Relaxed surfaces of WNi2P4 (P-6m2)

Miller indices refer to the conventional cell with roughly a = 3.4 Å, c = 10.0 Å. A slab's termination, or an adsorbate's site, needn't be the most stable one. Unless it was free, the lattice is the bulk crystal's, which may come from another functional.

A (0001) slab (2 Ni, 4 P and 1 W atoms), relaxed in RPBE:
7
Lattice="3.4224 0 0 -1.7112 2.9638 0 0 0 22.5931" pbc="T T F"
P 1.711 0.988 7.279
Ni 0 0 8.518
P 0 1.976 9.734
W 0 0 11.297
P 0 1.976 12.859
Ni 0 0 14.075
P 1.711 0.988 15.314

A (0001) slab with H added as an adsorbate (1 H, 6 Ni, 12 P and 3 W atoms), relaxed in RPBE with the first 12 atoms held:
22
Lattice="0 5.9277 0 -5.1335 2.9638 0 0 0 22.5931" pbc="T T F"
P -1.711 0.988 6.029
P -3.422 3.952 6.029
P 0 3.952 6.029
Ni 0 0 7.268
Ni -1.711 2.964 7.268
Ni -3.422 5.928 7.268
P -3.422 1.976 8.484
P 0 1.976 8.484
P -1.711 4.94 8.484
W 0 0 10.047
W -1.711 2.964 10.047
W -3.422 5.928 10.047
P -0.002 1.975 11.479
P -3.417 1.973 11.611
P -1.711 4.946 11.611
Ni -5.07 3.025 12.789
Ni -1.626 2.989 12.789
Ni -3.546 5.856 12.77
P -1.138 1.319 14.164
P -3.92 4.296 14.417
P -5.085 6.313 14.417
H -1.544 1.085 15.517

A (0001) slab (6 Ni, 12 P and 3 W atoms), relaxed in RPBE with the first 12 atoms held:
21
Lattice="0 5.9277 0 -5.1335 2.9638 0 0 0 22.5931" pbc="T T F"
P -1.711 0.988 6.029
P -3.422 3.952 6.029
P 0 3.952 6.029
Ni 0 0 7.268
Ni -1.711 2.964 7.268
Ni -3.422 5.928 7.268
P -3.422 1.976 8.484
P 0 1.976 8.484
P -1.711 4.94 8.484
W 0 0 10.047
W -1.711 2.964 10.047
W -3.422 5.928 10.047
P -0.001 1.975 11.468
P -1.712 4.94 11.644
P -3.423 7.903 11.644
Ni -0.002 0.156 12.765
Ni -1.577 2.884 12.765
Ni -3.555 5.851 12.762
P -1.166 1.303 14.409
P -3.967 4.27 14.407
P -5.13 6.285 14.407

A (0001) slab (4 Ni, 8 P and 2 W atoms), relaxed in r2SCAN:
14
Lattice="3.3774 0 0 -1.6887 2.925 0 0 0 32.3961" pbc="T T F"
P 1.689 0.975 7.31
Ni 0 0 8.527
P 0 1.95 9.673
W 0 0 11.269
P 0 1.95 12.764
Ni 0 0 14.054
P 1.689 0.975 15.139
P 1.689 0.975 17.257
Ni 0 0 18.343
P 0 1.95 19.632
W 0 0 21.128
P 0 1.95 22.723
Ni 0 0 23.869
P 1.689 0.975 25.086

A (10-12) slab (20 Ni, 40 P and 10 W atoms), relaxed in r2SCAN with the first 28 atoms held:
70
Lattice="6.7549 0 0 0 11.4904 0 0 0 27.2782" pbc="T T F"
P 0 5.217 11.331
P 3.377 5.217 11.331
W 1.689 7.023 11.267
W 5.066 7.023 11.267
Ni 0 3.118 12.356
Ni 3.377 3.118 12.356
P 0 10.862 12.405
P 3.377 10.862 12.405
Ni 1.689 9.439 12.696
Ni 5.066 9.439 12.696
P 0 7.837 12.881
P 3.377 7.837 12.881
P 0 1.199 13.486
P 3.377 1.199 13.486
P 1.689 3.727 13.849
P 5.066 3.727 13.849
W 0 5.534 13.785
W 3.377 5.534 13.785
Ni 1.689 1.629 14.873
Ni 5.066 1.629 14.873
P 1.689 9.372 14.923
P 5.066 9.372 14.923
Ni 0 7.95 15.214
Ni 3.377 7.95 15.214
P 1.689 6.348 15.399
P 5.066 6.348 15.399
P 1.689 11.2 16.004
P 5.066 11.2 16.004
P 3.378 2.071 7.525
P 0 2.07 7.57
Ni 1.687 0.641 7.778
Ni 5.068 0.641 7.778
P 0 10.551 7.795
P 3.377 10.561 7.799
P 0 4.006 8.341
P 3.377 3.979 8.361
P 1.69 6.768 8.789
P 5.065 6.768 8.789
W 0 8.487 9.028
W 3.377 8.489 9.027
Ni 1.688 4.646 9.689
Ni 5.067 4.646 9.689
P 1.686 0.862 9.904
P 5.069 0.862 9.904
Ni 0 10.979 10.181
Ni 3.377 10.988 10.181
P 1.69 9.373 10.472
P 5.065 9.373 10.472
P 1.689 2.782 10.922
P 5.066 2.782 10.922
P 0 2.213 16.317
P 3.378 2.44 16.28
W 1.623 4.11 16.27
W 5.132 4.11 16.27
Ni 3.377 0.467 17.095
Ni 0 0.153 17.285
P 0 7.869 17.537
Ni 1.673 6.457 17.606
Ni 5.082 6.457 17.606
P 3.378 7.847 17.633
P 0 4.996 18.027
P 3.377 5.051 18.004
Ni 1.934 10.57 18.387
Ni 4.821 10.571 18.387
W 0 2.699 18.573
W 3.377 2.755 18.577
P 0 9.718 18.622
P 1.715 1.181 19.054
P 5.039 1.182 19.055
P 3.377 9.228 19.252

A (10-13) slab (20 Ni, 40 P and 10 W atoms), relaxed in r2SCAN with the first 26 atoms held:
70
Lattice="6.7549 0 0 1.6887 13.2214 0 0 0 25.0093" pbc="T T F"
P 3.377 3.199 11.076
P 6.755 3.199 11.076
P 3.377 9.83 11.746
P 6.755 9.83 11.746
P 1.689 5.612 11.913
P 5.066 5.612 11.913
Ni 1.689 11.439 11.869
Ni 5.066 11.439 11.869
P 3.377 12.891 11.854
P 6.755 12.891 11.854
W 3.377 7.398 12.194
W 6.755 7.398 12.194
Ni 1.689 3.357 12.519
Ni 5.066 3.357 12.519
P 1.689 1.258 13.264
P 5.066 1.258 13.264
P 1.689 7.889 13.934
P 5.066 7.889 13.934
P 1.689 10.949 14.042
P 5.066 10.949 14.042
P 3.377 3.671 14.101
P 6.755 3.671 14.101
Ni 3.377 9.497 14.057
Ni 6.755 9.497 14.057
W 1.689 5.456 14.382
W 5.066 5.456 14.382
P 1.688 0.225 7.307
P 5.068 0.227 7.306
Ni 3.377 1.838 7.545
Ni 6.755 1.839 7.547
P 1.688 3.293 7.459
P 5.067 3.295 7.453
P 1.689 9.405 7.499
P 5.067 9.409 7.5
W 3.376 11.124 8.086
W 6.756 11.124 8.086
Ni 1.688 7.255 8.344
Ni 5.067 7.254 8.341
P 1.689 5.062 8.692
P 5.066 5.06 8.695
P 1.689 11.763 9.648
P 5.067 11.763 9.647
Ni 1.689 0.149 9.683
Ni 5.067 0.149 9.683
P 3.378 1.572 9.652
P 6.755 1.572 9.654
P 3.378 7.561 9.718
P 6.754 7.562 9.719
W 1.689 9.349 10.033
W 5.066 9.349 10.033
Ni 3.377 5.286 10.247
Ni 6.755 5.287 10.246
Ni 6.761 1.446 14.632
Ni 3.373 1.388 14.668
P 1.683 12.644 15.424
P 5.064 12.54 15.49
Ni 1.691 7.569 16.142
P 3.393 6.009 16.246
P 6.74 6.01 16.248
Ni 5.067 7.661 16.171
P 3.308 9.038 16.316
P 6.828 9.032 16.316
W 3.425 3.615 16.384
W 6.705 3.614 16.386
P 5.06 1.921 16.695
P 1.691 1.986 16.671
Ni 3.332 12.84 16.71
Ni 6.792 12.811 16.72
P 2.797 10.849 17.506
P 7.339 10.832 17.515

A (10-10) slab (8 Ni, 16 P and 4 W atoms), relaxed in r2SCAN with the first 10 atoms held:
28
Lattice="3.3774 0 0 0 9.8898 0 0 0 25.4648" pbc="T T F"
W 0 0 11.27
Ni 0 2.807 11.27
Ni 0 7.083 11.27
P 1.689 1.522 12.245
P 1.689 8.368 12.245
P 0 3.883 13.22
P 0 6.007 13.22
W 1.689 0 14.195
Ni 1.689 2.807 14.195
Ni 1.689 7.083 14.195
P 0 3.891 7.438
P 0 5.999 7.438
Ni 1.689 2.812 8.386
Ni 1.689 7.077 8.386
W 1.689 0 8.761
P 0 1.614 9.289
P 0 8.275 9.289
P 1.689 3.87 10.302
P 1.689 6.02 10.302
P 0 1.565 15.116
P 0 8.324 15.116
P 1.689 3.858 16.292
P 1.689 6.031 16.292
W 0 0 16.937
Ni 0 2.686 17.008
Ni 0 7.204 17.008
P 1.689 1.396 18.092
P 1.689 8.494 18.092
